Relaxed structures from a DFT study of an O vacancy near the interface of amorphous HfO2 on amorphous InGaZn4O7

They can include metastable forms and reference structures, such as a clean host or a free molecule. Learned potentials proposed many of the starting structures, and made any amorphous part.

A periodic cell (Ga11Hf40In11O156Zn44), relaxed in r2SCAN:
262
Lattice="11 0 0 0 11 0 0 0 26.5684" pbc="T T T"
O 4.383 8.612 0.158
O 10.948 7.094 0.541
O 2.96 6.46 0.674
O 9.721 9.474 0.846
In 1.469 2.479 0.86
O 6.788 8.946 0.887
Zn 7.361 7.084 1.114
Zn 0.165 10.752 1.062
O 6.199 5.528 1.315
Zn 5.924 1.771 1.412
O 1.296 4.445 1.481
Zn 2.877 8.338 1.497
O 1.875 9.938 1.471
O 5.185 10.958 1.524
In 8.001 10.485 1.578
O 10.864 1.536 2.019
Zn 4.449 5.981 1.971
Zn 3.338 0.026 2.154
Zn 10.176 7.896 2.171
O 7.809 1.411 2.319
O 2.637 1.822 2.472
O 5.392 3.237 2.519
Zn 5.569 9.096 2.494
O 8.91 4.09 2.675
Zn 6.93 4.335 2.713
Ga 9.311 2.329 2.784
O 8.441 7.224 2.773
O 4.275 7.763 2.887
Zn 1.496 5.143 3.225
O 3.477 5.381 3.605
O 0.137 6.47 3.635
O 7.077 9.915 3.555
Zn 1.005 1.804 3.717
In 3.763 3.179 3.722
O 10.302 9.136 3.863
O 4.006 10.556 3.998
In 9.059 5.68 4.117
Zn 5.816 0.215 4.33
O 1.75 3.489 4.428
O 10.001 1.835 4.506
Zn 8.245 8.68 4.478
O 7.108 4.839 4.631
Ga 3.662 6.991 4.621
O 2.232 8.304 4.554
Ga 0.439 7.925 4.737
Zn 10.183 10.893 4.695
O 5.075 2.043 4.989
O 1.278 0.23 5.07
Ga 2.773 9.983 5.165
Zn 6.422 3.318 5.532
O 8.323 7.163 5.658
O 5.104 7.293 5.727
O 10.09 4.921 5.843
Zn 1.088 4.663 5.9
Zn 9.603 3.03 6.101
O 8.931 10.293 6.054
Zn 6.599 6.072 6.157
O 2.453 6.04 6.26
O 6.032 10.787 6.317
O 0.139 7.907 6.543
Ga 1.185 1.302 6.613
Zn 4.688 1.259 6.701
O 7.829 2.323 6.664
Zn 5.428 8.925 6.71
Ga 7.725 0.418 6.876
O 0.515 2.969 6.903
O 3.356 9.414 6.861
O 5.468 4.418 6.982
O 2.862 1.034 7.311
In 9.526 6.548 7.308
Zn 10.268 9.541 7.36
Zn 3.809 5.251 7.457
Zn 2.037 7.611 7.532
O 0.061 0.321 7.696
O 7.715 5.491 7.954
O 6.421 8.298 8.332
O 5.179 1.942 8.445
Ga 2.711 10.417 8.423
In 6.715 3.494 8.519
O 7.676 0.188 8.684
Zn 0.769 3.887 8.663
O 10.865 5.599 8.659
O 3.568 6.857 8.825
O 9.478 8.38 8.751
O 1.491 9.067 8.778
O 2.717 4.129 8.873
Zn 3.353 2.314 9.185
Ga 0.265 0.965 9.43
Zn 4.715 8.311 9.399
Zn 5.786 0.427 9.452
In 6.854 6.417 9.608
O 4.226 10.189 9.575
O 2.095 0.756 9.77
O 10.825 2.667 9.814
In 7.79 9.361 9.761
O 5.464 4.866 10.142
In 0.013 8.954 10.296
In 3.373 5.497 10.431
Ga 10.407 5.917 10.379
O 10.242 10.862 10.403
Zn 7.796 1.821 10.528
O 8.592 6.183 10.753
O 6.109 7.968 10.846
O 0.633 7.138 11.034
O 6.884 0.108 11.065
O 4.042 2.108 11.071
Zn 5.528 3.345 11.401
O 8.906 8.961 11.514
In 3.375 10.986 11.485
Zn 10.655 2.727 11.736
O 10.538 4.676 11.788
O 1.647 9.826 11.947
O 2.366 4.591 12.066
O 3.722 6.882 12.104
Zn 9.383 10.779 12.141
O 8.958 1.735 12.195
Zn 2.108 7.984 12.162
Zn 2.667 2.64 12.388
Zn 8.781 5.322 12.417
Ga 5.184 7.937 12.493
O 4.723 9.719 12.595
Zn 6.344 10.835 12.892
O 0.915 1.891 12.971
Zn 8.111 8.024 12.952
Zn 0.778 5.441 13.073
O 5.146 3.994 13.206
O 3.683 0.919 13.468
O 6.444 7.035 13.518
Zn 3.527 5.128 13.614
O 8.14 4.173 13.744
Zn 1.026 10.893 13.664
O 6.512 1.631 13.794
Ga 8.233 2.326 13.832
O 1.375 7.169 13.764
O 10.173 10.015 13.804
O 9.367 6.721 13.887
Zn 6.388 5.081 14.128
O 7.27 9.559 14.099
Zn 10.73 8.142 14.267
O 2.907 3.204 14.394
Zn 4.013 10.263 14.601
Hf 4.758 2.234 14.685
O 10.917 4.388 14.666
O 4.455 8.287 14.857
O 2.107 9.739 14.923
Hf 1.073 2.738 14.979
O 9.278 1.576 15.156
Hf 8.733 10.37 15.328
O 3.093 5.782 15.407
Hf 9.257 5.297 15.457
Hf 2.515 7.736 15.474
O 0.955 0.906 15.596
Hf 6.388 7.819 15.637
O 7.225 5.914 15.715
O 4.727 0.713 16.045
O 5.092 3.801 16.021
O 0.552 7.871 16.127
O 8.398 8.4 16.103
O 8.21 3.799 16.325
O 7.487 0.47 16.495
O 10.24 10.022 16.55
O 1.788 3.36 16.808
Hf 1.28 10.344 16.887
Hf 3.356 4.652 17.099
O 5.305 6.602 17.056
O 5.844 9.129 17.069
O 9.756 6.075 17.231
Hf 8.683 2.051 17.252
O 2.798 8.803 17.253
Hf 6.567 4.711 17.443
Hf 10.027 8.1 17.445
Hf 5.813 0.096 17.684
O 1.935 0.752 18.085
O 10.214 3.528 18.096
O 10.139 1.034 18.274
O 2.92 6.233 18.281
Hf 4.375 7.947 18.259
O 7.201 2.872 18.357
Hf 0.879 2.348 18.529
O 4.833 4.265 18.499
O 0.242 9.445 18.645
O 7.614 5.813 18.799
O 8.684 8.691 18.907
O 7.501 0.34 18.968
O 4.676 9.908 18.981
O 5.064 1.498 19.229
O 2.283 3.809 19.239
Hf 9.51 5.111 19.23
O 0.319 6.913 19.385
Hf 9.349 10.611 19.581
O 5.606 7.444 19.841
Hf 4.151 3.232 20.106
Hf 1.828 5.685 20.097
Hf 7.178 1.99 20.346
Hf 7.628 7.704 20.308
O 8.613 3.646 20.405
Hf 1.038 8.758 20.356
O 0.605 2.001 20.525
O 2.785 7.597 20.549
O 2.363 10.318 20.549
Hf 4.32 10.977 20.581
O 10.923 4.683 20.738
O 8.967 1.13 20.846
O 8.974 6.431 20.936
O 5.868 3.424 21.114
O 10.86 10.343 21.063
O 3.303 1.674 21.207
O 3.565 5.02 21.187
O 8.332 9.523 21.282
O 6.149 0.508 21.427
Hf 9.994 2.742 21.585
Hf 4.668 7.388 21.684
Hf 1.554 0.701 21.848
O 4.676 9.453 21.916
O 10.939 8.006 22.07
O 6.684 7.994 22.169
O 1.399 5.97 22.298
Hf 10.205 5.907 22.479
O 5.721 5.886 22.648
O 7.824 2.525 22.664
Hf 6.56 10.047 22.744
O 10.819 1.162 22.946
Hf 9.855 9.864 22.852
O 1.729 3.295 22.986
Hf 6.532 4.074 22.978
O 1.664 9.729 23.011
O 10.283 3.95 23.206
Hf 2.961 4.712 23.151
O 8.255 5.492 23.419
O 3.537 7.266 23.364
Hf 1.511 7.727 23.478
O 4.614 3.487 23.634
O 8.262 10.89 23.566
O 2.329 1.009 23.793
O 8.805 8.272 23.789
Hf 7.087 7.069 24.106
O 5.715 0.575 24.221
Hf 0.54 2.468 24.495
O 10.934 6.712 24.461
O 6.021 8.873 24.515
Hf 7.742 1.512 24.667
O 10.786 9.642 24.714
Hf 4.05 1.887 24.85
Zn 9.135 4.146 24.908
O 2.446 5.672 24.878
O 7.186 3.589 24.97
Hf 1.84 10.429 25.015
O 9.534 2.092 25.101
O 5.578 6.104 25.26
O 2.141 8.408 25.295
Hf 3.895 7.162 25.491
O 2.397 2.899 25.611
Hf 9.837 8.084 25.645
O 10.977 4.099 25.741
O 3.66 0.025 25.764
O 8.186 6.965 25.902
O 0.8 0.865 26.05
Hf 5.552 10.174 26.076
O 7.279 0.385 26.32
Zn 5.912 4.39 26.28
O 5.136 2.577 26.351
Hf 1.095 5.617 26.429

A periodic cell (Ga11Hf40In11O156Zn44, charge +2), relaxed in r2SCAN:
262
Lattice="11 0 0 0 11 0 0 0 26.5684" pbc="T T T"
O 4.388 8.67 0.159
O 10.958 7.144 0.532
O 2.967 6.527 0.662
In 1.424 2.559 0.839
O 9.725 9.524 0.832
O 6.785 9.024 0.883
Zn 0.171 10.807 1.038
Zn 7.312 7.159 1.091
O 6.159 5.594 1.287
Zn 5.894 1.869 1.427
Zn 2.845 8.409 1.411
O 5.168 0.053 1.492
O 1.34 4.525 1.498
In 8.014 10.567 1.541
O 1.842 9.984 1.58
O 10.827 1.612 1.965
Zn 4.408 6.03 1.959
Zn 3.325 0.112 2.133
Zn 10.184 7.958 2.146
O 7.771 1.5 2.272
O 2.588 1.891 2.473
Zn 5.549 9.245 2.465
O 5.369 3.313 2.59
Ga 9.283 2.4 2.726
O 8.869 4.165 2.706
Zn 6.906 4.44 2.67
O 8.427 7.308 2.745
O 4.302 7.856 2.838
Zn 1.475 5.254 3.24
O 7.094 10.029 3.534
O 0.118 6.58 3.614
Zn 0.965 1.884 3.698
In 3.676 3.269 3.713
O 3.456 5.522 3.685
O 10.289 9.22 3.864
O 4.057 10.531 3.935
In 9.008 5.776 4.109
Zn 5.819 0.342 4.302
Zn 8.192 8.689 4.347
O 9.997 1.883 4.433
O 1.681 3.594 4.429
Ga 3.804 7.193 4.523
O 6.983 5.032 4.582
Ga 0.428 8.014 4.72
Zn 10.176 10.959 4.663
O 2.262 8.331 4.776
O 4.913 2.073 4.986
O 1.31 0.321 5.077
Ga 2.797 10.095 5.136
Zn 6.235 3.447 5.3
O 8.277 7.276 5.639
O 10.045 5.013 5.816
O 5.083 7.446 5.82
Zn 9.571 3.126 5.944
Zn 1.025 4.652 5.958
Zn 6.546 6.161 6.173
O 9.025 10.518 6.163
O 7.743 2.537 6.3
O 6.161 10.987 6.273
O 0.008 7.942 6.507
Zn 4.575 1.232 6.701
Ga 1.177 1.324 6.655
O 2.315 5.905 6.67
Zn 5.505 9.144 6.666
Ga 7.804 0.694 6.794
O 3.553 9.867 6.824
O 0.361 2.933 6.899
O 5.389 4.285 6.981
In 9.417 6.561 7.305
Zn 10.194 9.57 7.382
O 2.799 1.308 7.477
Zn 1.646 7.435 7.531
Zn 3.805 5.12 7.623
O 0.313 0.141 7.792
O 7.546 5.684 7.906
In 6.707 3.153 8.229
O 6.422 9.105 8.429
Ga 2.721 10.401 8.449
O 5.188 1.688 8.525
O 7.88 1.304 8.559
Zn 0.705 3.815 8.647
O 10.809 5.554 8.609
O 9.584 8.334 8.786
O 1.677 8.854 8.792
O 2.63 4.105 9.077
Zn 5.924 0.002 9.177
O 4.423 6.345 9.213
Zn 3.414 2.277 9.258
Zn 4.867 8.246 9.395
Ga 0.344 0.894 9.49
O 4.161 10.027 9.664
O 10.792 2.574 9.834
In 6.661 5.874 9.776
O 2.117 0.623 9.871
In 7.924 8.835 10
O 6.56 3.857 10.229
Zn 8.518 1.099 10.308
In 0.199 8.881 10.347
Ga 10.426 5.867 10.352
O 10.192 10.8 10.385
In 2.851 5.67 10.522
O 8.61 6.174 10.684
O 7.127 10.718 10.743
O 0.976 6.901 10.83
O 6.256 7.684 10.823
O 4.021 2.033 11.155
In 3.413 10.902 11.51
O 9.328 8.661 11.6
Zn 5.598 3.033 11.662
Zn 10.657 2.709 11.772
O 10.531 4.659 11.784
O 1.64 9.715 11.919
O 9.007 1.605 12.141
O 2.292 4.564 12.203
O 3.773 6.848 12.166
Zn 9.492 10.556 12.292
Zn 2.635 2.619 12.383
Zn 8.774 5.335 12.388
Zn 2.199 7.977 12.361
Ga 5.282 7.87 12.468
O 4.867 9.654 12.546
Zn 6.407 10.868 12.574
O 0.918 1.843 12.967
Zn 8.271 8.012 13.128
O 5.124 4.067 13.247
Zn 0.706 5.365 13.195
O 6.402 1.711 13.406
O 3.613 0.761 13.506
Zn 3.524 5.138 13.647
O 6.539 7.136 13.601
O 7.73 9.898 13.597
Ga 8.198 2.274 13.7
O 8.135 4.13 13.684
Zn 1.158 10.864 13.717
O 1.384 7.087 13.832
O 9.443 6.611 13.943
O 10.383 9.957 13.902
Zn 6.425 5.079 14.135
Zn 10.779 8.097 14.33
O 2.922 3.093 14.401
Hf 4.729 2.189 14.671
O 10.896 4.288 14.704
Zn 4.055 10.188 14.666
O 4.443 8.217 14.906
Hf 1.071 2.654 14.982
O 2.151 9.638 14.972
O 9.227 1.546 15.055
Hf 8.768 10.434 15.267
O 3.083 5.709 15.437
Hf 9.24 5.182 15.498
O 0.948 0.833 15.599
Hf 2.502 7.658 15.61
O 7.196 5.84 15.752
Hf 6.264 7.701 15.78
O 8.292 8.445 15.948
O 4.755 0.662 16.01
O 5.064 3.687 16.049
O 0.541 7.879 16.2
O 8.149 3.702 16.304
O 7.438 0.46 16.425
O 10.19 10.03 16.566
O 1.77 3.282 16.798
Hf 1.252 10.288 16.917
Hf 3.334 4.557 17.117
O 5.247 6.549 17.146
O 5.835 9.1 17.111
O 9.715 6.091 17.205
Hf 8.62 1.988 17.279
O 2.777 8.789 17.335
Hf 9.895 8.127 17.375
Hf 6.545 4.647 17.48
Hf 5.804 0.059 17.697
O 1.899 0.709 18.093
O 10.196 3.531 18.061
O 2.846 6.187 18.209
O 10.131 1.031 18.264
O 7.192 2.864 18.392
Hf 4.279 7.887 18.404
Hf 0.85 2.319 18.523
O 4.813 4.236 18.52
O 0.161 9.408 18.655
O 7.614 5.761 18.784
O 7.533 0.374 18.9
O 8.607 8.691 18.854
O 4.67 9.878 19.004
O 5.057 1.473 19.226
O 2.283 3.782 19.213
Hf 9.507 5.092 19.229
O 0.35 6.898 19.442
Hf 9.358 10.587 19.577
O 5.651 7.425 19.865
Hf 4.142 3.211 20.132
Hf 1.84 5.655 20.077
Hf 7.643 7.717 20.332
Hf 1.04 8.732 20.336
Hf 7.183 1.983 20.365
O 8.62 3.641 20.404
O 2.902 7.607 20.378
O 0.604 1.995 20.521
O 2.365 10.296 20.529
Hf 4.315 10.969 20.585
O 10.933 4.662 20.74
O 8.977 1.118 20.835
O 8.99 6.427 20.921
O 10.879 10.341 21.047
O 5.87 3.416 21.118
O 3.296 1.659 21.213
O 3.568 5.012 21.171
O 8.37 9.513 21.249
O 6.164 0.493 21.411
Hf 9.998 2.738 21.588
Hf 4.692 7.42 21.695
Hf 1.55 0.68 21.829
O 4.67 9.47 21.939
O 10.938 8.031 22.078
O 6.695 8.028 22.184
O 1.425 6.036 22.259
Hf 10.231 5.909 22.454
O 7.835 2.536 22.645
O 5.725 5.906 22.643
Hf 9.856 9.887 22.836
Hf 6.539 10.075 22.78
O 10.827 1.17 22.94
O 1.75 3.372 23
Hf 6.547 4.097 22.966
O 1.69 9.75 22.998
O 10.296 3.961 23.207
Hf 2.996 4.772 23.151
O 3.521 7.297 23.339
O 8.269 5.52 23.409
Hf 1.49 7.757 23.504
O 8.262 10.917 23.54
O 4.628 3.523 23.633
O 2.325 1.061 23.772
O 8.792 8.319 23.801
Hf 7.102 7.089 24.106
O 5.712 0.592 24.213
Hf 0.562 2.504 24.472
O 10.924 6.723 24.464
O 5.98 8.879 24.524
Hf 7.766 1.544 24.649
O 10.809 9.646 24.687
Hf 4.041 1.936 24.852
Zn 9.154 4.174 24.91
O 2.45 5.739 24.873
O 7.195 3.615 24.953
Hf 1.844 10.476 24.983
O 9.551 2.124 25.088
O 5.576 6.136 25.243
O 2.156 8.461 25.304
Hf 3.919 7.23 25.467
O 2.404 2.94 25.61
Hf 9.831 8.118 25.64
O 3.65 0.072 25.756
O 10.999 4.115 25.77
O 8.181 6.997 25.907
O 0.811 0.895 26.035
Hf 5.551 10.231 26.062
Zn 5.906 4.436 26.244
O 7.294 0.416 26.284
O 5.129 2.635 26.357
Hf 1.105 5.666 26.422

A periodic cell (Ga11Hf40In11O156Zn44, charge +2), relaxed in r2SCAN:
262
Lattice="11 0 0 0 11 0 0 0 26.5684" pbc="T T T"
O 4.343 8.685 0.154
O 10.935 7.145 0.529
O 2.931 6.526 0.64
In 1.36 2.558 0.84
O 9.683 9.511 0.848
O 6.727 9.003 0.918
Zn 0.136 10.787 1.047
Zn 7.276 7.15 1.093
O 6.124 5.572 1.318
Zn 2.791 8.398 1.397
O 5.179 0.069 1.471
Zn 5.898 1.886 1.463
O 1.304 4.524 1.473
O 1.8 9.973 1.627
In 7.963 10.543 1.559
Zn 4.369 6.052 1.937
Zn 3.323 0.11 2.03
O 10.806 1.579 2.018
Zn 10.132 7.941 2.128
O 7.754 1.472 2.318
O 2.57 1.866 2.43
Zn 5.468 9.24 2.493
O 8.917 4.154 2.649
Zn 6.961 4.458 2.65
Ga 9.263 2.38 2.761
O 5.47 3.247 2.796
O 8.405 7.251 2.761
O 4.203 7.837 2.855
Zn 1.446 5.233 3.212
O 3.435 5.457 3.625
O 0.12 6.592 3.602
O 7.067 9.983 3.559
Zn 0.937 1.813 3.712
In 3.619 3.219 3.669
O 4.091 10.516 3.84
O 10.24 9.246 3.863
In 9.069 5.718 4.105
Zn 8.153 8.625 4.347
Zn 5.838 0.308 4.353
O 1.631 3.548 4.373
O 9.917 1.867 4.498
Ga 3.719 7.107 4.541
O 7.116 4.889 4.631
Ga 0.394 8.052 4.682
Zn 10.022 10.958 4.709
O 2.234 8.353 4.869
O 4.834 2.002 5.041
Ga 2.83 10.125 5.048
O 1.358 0.351 5.109
Zn 6.042 3.457 5.133
O 8.273 7.203 5.634
O 5.06 7.429 5.749
O 10.056 4.943 5.828
Zn 1.036 4.598 5.922
Zn 9.571 3.055 6.076
Zn 6.536 6.161 6.114
O 8.971 10.401 6.222
O 6.2 10.947 6.328
O 2.39 5.919 6.362
O 10.996 7.896 6.472
Zn 5.582 9.086 6.627
Zn 4.585 1.123 6.74
Ga 1.189 1.289 6.714
O 3.686 10.047 6.701
O 5.33 4.478 6.753
O 7.962 2.353 6.917
O 0.43 2.925 6.926
Ga 7.796 0.491 7.087
Zn 1.787 7.475 7.214
In 9.43 6.516 7.293
Zn 10.2 9.485 7.388
Zn 3.78 5.27 7.563
O 2.783 1.299 7.651
O 0.192 0.143 7.771
O 7.58 5.563 7.935
In 6.667 3.551 8.102
O 6.529 8.494 8.228
O 5.265 1.983 8.391
Ga 2.867 10.413 8.373
O 10.723 5.509 8.646
O 2.027 8.727 8.578
Zn 0.626 3.805 8.696
O 9.696 8.258 8.837
O 7.754 0.171 8.966
O 2.555 4.246 8.959
Zn 3.454 2.526 9.112
O 4.344 6.382 9.154
Zn 4.871 8.267 9.288
Zn 5.776 0.441 9.45
Ga 0.245 0.793 9.507
O 4.345 10.142 9.547
In 7.937 9.015 9.731
In 6.719 6.05 9.797
O 1.92 0.1 9.885
O 10.803 2.485 9.86
O 6.495 4.015 10.172
In 0.748 9.047 10.206
Ga 10.409 6.094 10.33
O 10.273 10.524 10.43
In 2.835 5.72 10.504
Zn 8.126 1.228 10.581
O 8.647 6.542 10.801
O 0.999 7.031 10.8
O 6.168 7.784 10.756
O 3.715 2.061 10.967
O 6.309 1.065 11.222
Zn 5.534 2.872 11.491
In 3.474 10.943 11.499
O 10.499 4.766 11.692
O 8.015 9.615 11.737
Zn 10.656 2.816 11.776
O 1.742 9.72 12.073
O 9.046 1.673 12.202
O 2.25 4.57 12.157
O 3.755 6.8 12.166
Zn 9.601 10.702 12.222
Zn 2.571 2.614 12.408
Zn 8.764 5.425 12.38
Ga 5.252 7.858 12.399
Zn 2.293 7.995 12.519
O 4.852 9.638 12.47
Zn 6.458 10.784 12.808
O 0.846 1.832 12.975
Zn 8.077 8.146 13.051
O 5.125 3.871 13.156
Zn 0.706 5.375 13.158
O 3.762 0.815 13.457
O 6.455 6.992 13.482
O 8.145 4.172 13.645
Zn 3.54 5.022 13.62
Ga 8.262 2.323 13.846
O 9.334 6.783 13.85
O 10.164 9.902 13.842
Zn 1.057 10.844 13.763
O 6.582 1.575 13.926
O 1.337 7.082 13.851
Zn 6.368 5.022 14.05
O 7.161 9.532 14.296
O 2.87 3.087 14.393
Zn 10.748 8.092 14.411
Hf 4.778 2.17 14.705
O 10.841 4.347 14.65
Zn 4.037 10.211 14.664
O 4.429 8.263 14.887
Hf 1.018 2.687 14.994
O 2.108 9.625 14.956
O 9.332 1.572 15.161
Hf 9.197 5.321 15.445
O 3.096 5.702 15.385
Hf 8.715 10.323 15.408
O 1.003 0.835 15.573
Hf 2.532 7.644 15.613
Hf 6.368 7.823 15.645
O 7.169 5.89 15.667
O 5.061 3.756 16.014
O 4.719 0.664 16.075
O 8.424 8.342 16.149
O 0.58 7.78 16.218
O 8.184 3.794 16.269
O 7.526 0.454 16.559
O 10.281 9.955 16.553
O 1.721 3.333 16.795
Hf 1.305 10.32 16.936
Hf 3.319 4.596 17.093
O 5.282 6.596 17.07
O 5.854 9.103 17.118
Hf 8.689 2.082 17.242
O 9.729 6.039 17.226
O 2.816 8.829 17.307
Hf 6.53 4.711 17.422
Hf 10.053 8.057 17.517
Hf 5.817 0.079 17.719
O 1.922 0.771 18.098
O 10.174 3.514 18.101
O 2.854 6.239 18.178
O 10.123 1.019 18.26
O 7.193 2.873 18.342
Hf 4.382 7.944 18.302
Hf 0.848 2.35 18.544
O 4.805 4.268 18.488
O 0.257 9.464 18.672
O 7.586 5.802 18.775
O 8.693 8.707 18.932
O 7.463 0.32 19.028
O 4.681 9.912 19.016
O 5.058 1.513 19.243
O 2.262 3.831 19.208
Hf 9.462 5.102 19.227
O 0.284 6.945 19.357
Hf 9.332 10.632 19.59
O 5.617 7.436 19.858
Hf 4.131 3.251 20.107
Hf 1.805 5.711 20.05
Hf 7.152 2 20.348
Hf 7.619 7.733 20.324
O 8.581 3.656 20.409
Hf 1.041 8.79 20.374
O 0.573 2.027 20.535
O 2.809 7.613 20.456
Hf 4.308 0.007 20.595
O 2.352 10.346 20.558
O 10.902 4.709 20.731
O 8.947 1.148 20.857
O 8.946 6.435 20.93
O 5.843 3.446 21.118
O 10.843 10.371 21.068
O 3.273 1.707 21.198
O 3.533 5.048 21.162
O 8.303 9.544 21.302
O 6.119 0.548 21.47
Hf 9.959 2.764 21.596
Hf 4.65 7.414 21.683
Hf 1.535 0.736 21.846
O 4.666 9.473 21.915
O 10.906 8.037 22.079
O 6.664 8.005 22.181
O 1.384 6.031 22.269
Hf 10.196 5.928 22.458
O 7.816 2.561 22.671
O 5.666 5.906 22.675
Hf 6.542 10.059 22.747
Hf 9.828 9.901 22.848
O 10.801 1.19 22.958
O 1.704 3.35 22.978
Hf 6.502 4.097 22.975
O 1.638 9.764 23
Hf 2.946 4.757 23.13
O 10.267 3.984 23.213
O 3.5 7.346 23.348
O 8.223 5.516 23.426
Hf 1.468 7.763 23.495
O 8.233 10.921 23.564
O 4.581 3.523 23.655
O 2.325 1.065 23.786
O 8.77 8.309 23.8
Hf 7.065 7.095 24.109
O 5.671 0.633 24.274
Hf 0.515 2.524 24.48
O 10.903 6.732 24.471
O 5.973 8.902 24.518
Hf 7.733 1.545 24.658
O 10.764 9.671 24.708
O 2.424 5.747 24.846
Hf 4.012 1.95 24.899
Zn 9.099 4.184 24.906
O 7.135 3.608 24.974
Hf 1.804 10.487 24.982
O 9.514 2.144 25.104
O 5.551 6.163 25.279
O 2.109 8.473 25.307
Hf 3.884 7.246 25.457
O 2.345 2.958 25.612
Hf 9.803 8.121 25.636
O 3.6 0.086 25.802
O 10.945 4.133 25.767
O 8.152 7.004 25.918
O 0.768 0.897 26.053
Hf 5.524 10.245 26.059
Zn 5.859 4.45 26.241
O 7.284 0.408 26.301
Hf 1.072 5.67 26.394
O 5.046 2.68 26.452
